Relaxed structures: Fm-3m Co2MnGe(110) on Pnma Bi2S3(100)

2 cells of Co2MnGe(110) on 1 of Bi2S3(100), with [1-10] along [010]; the film is strained by −0.6% and −2.1% in the plane and +1.5% along its normal. The learned potential PET-MAD placed the film on the substrate, for up to three pairs of terminations. DFT then relaxed up to 6 Å on each side of the interface, with the rest of the substrate held and the rest of the film rigid, and the same atoms of each slab alone.

The interface (16 Bi, 24 Co, 12 Ge, 12 Mn and 24 S atoms), relaxed in r2SCAN+rVV10:
88
Lattice="3.9862 0 0 0 11.1017 0 0 0 48" pbc="T T F"
S 0.989 2.112 6.855
Bi 2.981 0.486 7.614
S 2.98 5.05 7.813
S 0.99 9.658 8.834
Bi 0.987 3.841 9.027
Bi 2.984 7.551 9.602
S 2.982 1.465 9.958
S 0.989 6.193 10.783
Bi 0.99 10.809 11.188
S 2.984 9.006 11.833
S 0.997 3.408 12.647
Bi 2.99 5.189 13.26
S 2.99 0.631 13.697
S 0.997 6.979 14.529
Bi 0.997 1.936 14.92
Bi 2.99 9.166 15.251
S 2.99 4.123 15.642
S 0.997 10.471 16.474
Bi 0.997 5.913 16.911
S 2.99 7.694 17.524
S 0.997 2.143 18.337
Bi 2.99 0.362 18.95
S 2.99 4.92 19.387
S 0.997 9.674 20.218
Bi 0.997 3.615 20.61
Bi 2.99 7.487 20.941
S 2.99 1.428 21.332
S 0.997 6.182 22.164
Bi 0.997 10.739 22.6
S 2.99 8.958 23.213
S 0.817 3.567 24.076
Bi 2.759 5.564 24.616
S 2.793 0.5 25.314
S 0.823 7.129 25.868
Bi 0.81 2.011 26.139
S 2.787 4.274 26.953
Bi 0.805 5.79 28.05
Bi 2.701 10.368 28.706
S 2.732 2.09 29.415
S 2.765 7.455 29.424
Mn 0.724 2.024 30.857
Co 2.716 0.557 31.047
Mn 0.734 7.541 31.006
Co 2.72 8.982 31.059
Co 2.716 3.421 31.181
Ge 0.726 4.757 31.202
Co 2.722 6.124 31.191
Ge 0.724 10.333 31.202
Co 0.72 0.643 33.111
Ge 2.712 1.997 33.147
Co 0.72 3.354 33.145
Co 0.721 8.915 33.126
Mn 2.713 10.329 33.147
Mn 2.714 4.764 33.175
Co 0.721 6.174 33.155
Ge 2.714 7.545 33.163
Co 2.708 0.604 35.161
Mn 0.715 1.991 35.176
Co 2.708 3.384 35.175
Ge 0.715 4.766 35.168
Co 2.708 6.154 35.175
Mn 0.715 7.55 35.179
Co 2.708 8.943 35.16
Ge 0.715 10.327 35.16
Co 0.712 0.607 37.196
Ge 2.705 1.995 37.196
Co 0.712 3.383 37.196
Mn 2.705 4.77 37.196
Co 0.712 6.158 37.196
Ge 2.705 7.546 37.196
Co 0.712 8.933 37.196
Mn 2.705 10.321 37.196
Co 2.705 0.607 39.23
Mn 0.712 1.995 39.23
Co 2.705 3.383 39.23
Ge 0.712 4.77 39.23
Co 2.705 6.158 39.23
Mn 0.712 7.546 39.23
Co 2.705 8.933 39.23
Ge 0.712 10.321 39.23
Co 0.712 0.607 41.263
Ge 2.705 1.995 41.263
Co 0.712 3.383 41.263
Mn 2.705 4.77 41.263
Co 0.712 6.158 41.263
Ge 2.705 7.546 41.263
Co 0.712 8.933 41.263
Mn 2.705 10.321 41.263

The strained slab of Fm-3m Co2MnGe(110) alone (24 Co, 12 Ge and 12 Mn atoms), relaxed in r2SCAN+rVV10:
48
Lattice="3.9862 0 0 0 11.1017 0 0 0 24" pbc="T T F"
Mn 0.503 1.999 6.912
Ge 0.503 4.774 6.937
Mn 0.503 7.55 6.912
Ge 0.503 10.325 6.937
Co 2.497 0.559 6.972
Co 2.497 3.439 6.973
Co 2.497 6.11 6.972
Co 2.497 8.99 6.973
Co 0.504 0.616 8.976
Ge 2.497 1.999 8.951
Co 0.504 3.382 8.976
Mn 2.497 4.774 8.982
Co 0.504 6.167 8.976
Ge 2.497 7.55 8.951
Co 0.504 8.932 8.976
Mn 2.497 10.325 8.982
Co 2.497 0.611 10.998
Mn 0.503 1.999 10.994
Co 2.497 3.387 10.998
Ge 0.503 4.774 10.988
Co 2.497 6.162 10.998
Mn 0.503 7.55 10.994
Co 2.497 8.938 10.998
Ge 0.503 10.325 10.988
Co 0.504 0.611 13.017
Ge 2.497 1.999 13.017
Co 0.504 3.387 13.017
Mn 2.497 4.774 13.017
Co 0.504 6.162 13.017
Ge 2.497 7.55 13.017
Co 0.504 8.937 13.017
Mn 2.497 10.325 13.017
Co 2.497 0.611 15.05
Mn 0.504 1.999 15.05
Co 2.497 3.387 15.05
Ge 0.504 4.774 15.05
Co 2.497 6.162 15.05
Mn 0.504 7.55 15.05
Co 2.497 8.937 15.05
Ge 0.504 10.325 15.05
Co 0.504 0.611 17.084
Ge 2.497 1.999 17.084
Co 0.504 3.387 17.084
Mn 2.497 4.774 17.084
Co 0.504 6.162 17.084
Ge 2.497 7.55 17.084
Co 0.504 8.937 17.084
Mn 2.497 10.325 17.084
